Relaxed structures: GaAs/In0.25Al0.5625Ga0.1875As on GaAs(001)

Each layer is strained to the substrate's lattice, and an alloy is one quasirandom cell.

A superlattice of the two layers (Al12As48Ga29In7), relaxed in r2SCAN:
96
Lattice="7.9917 0 0 0 7.9917 0 0 0 34.5827" pbc="T T T"
Ga 7.986 4.032 0.716
Ga 4 7.945 0.713
Ga 7.987 7.947 0.705
Ga 4.001 4.032 0.757
As 1.988 4.021 2.138
As 6.003 4.018 2.147
As 1.995 7.961 2.12
As 5.996 7.963 2.128
Ga 1.995 1.992 3.513
Ga 5.997 1.992 3.519
Ga 1.994 5.995 3.565
Ga 5.997 5.995 3.568
As 0.002 1.994 4.935
As 3.994 1.995 4.931
As 0.001 5.995 4.969
As 3.995 5.993 4.964
Ga 0.001 0.006 6.358
Ga 3.996 0.005 6.358
Ga 0.001 3.987 6.358
Ga 3.995 3.988 6.357
As 1.996 0.003 7.766
As 5.996 0.003 7.765
As 1.997 3.992 7.77
As 5.995 3.992 7.769
Ga 1.996 1.994 9.177
Ga 5.997 1.994 9.177
Ga 1.996 5.996 9.176
Ga 5.997 5.996 9.176
As 0.001 1.996 10.59
As 3.996 1.989 10.576
As 0.001 5.996 10.598
As 3.996 6.003 10.584
Ga 0.002 0.007 12.012
Ga 3.996 0.007 12.006
Ga 0.002 3.991 12.003
Ga 3.996 3.99 11.966
As 2.001 0.014 13.429
As 5.993 0.013 13.424
As 2.021 3.986 13.391
As 5.973 3.987 13.387
Ga 2.021 2.019 14.847
Ga 5.976 2.018 14.838
Ga 2.02 5.979 14.797
Ga 5.974 5.979 14.793
As 0 5.915 16.147
As 7.989 2.097 16.219
As 3.999 5.995 16.239
As 4.005 1.999 16.31
Al 4 4.03 17.691
Ga 7.986 4.042 17.686
Al 4.003 7.96 17.696
In 7.989 7.971 17.7
As 1.998 4.09 19.093
As 5.994 4.094 19.116
As 2.099 7.905 19.189
As 5.899 7.902 19.208
Al 2.008 5.974 20.637
In 2.011 2.026 20.672
In 5.983 2.026 20.685
Ga 5.983 5.976 20.683
As 0.025 5.998 22.087
As 3.968 5.975 22.103
As 0.005 1.998 22.296
As 3.992 1.999 22.319
Ga 0.021 4.048 23.602
Al 3.976 4.041 23.595
Al 0.02 7.943 23.606
Al 3.973 7.933 23.601
As 2.016 4.009 25.048
As 5.98 4.105 24.955
As 5.991 7.877 24.972
As 1.998 7.98 25.069
Al 2.016 2.013 26.488
In 5.971 2.008 26.476
Al 2.014 5.982 26.478
Al 5.976 5.98 26.476
As 7.99 5.909 27.83
As 3.995 5.993 27.916
As 0.093 2.09 27.967
As 3.897 1.991 28.055
Al 3.979 4.041 29.395
Ga 0.011 4.052 29.397
In 0.015 7.946 29.418
Al 3.979 7.939 29.408
As 1.998 4.116 30.826
As 5.989 4.09 30.796
As 2.102 7.878 30.932
As 5.893 7.897 30.896
In 2.014 2.029 32.368
In 5.977 2.025 32.366
Al 2.01 5.968 32.401
Ga 5.976 5.968 32.371
As 3.999 5.962 33.835
As 7.983 5.984 33.799
As 3.997 2.014 34.009
As 7.99 1.998 33.972
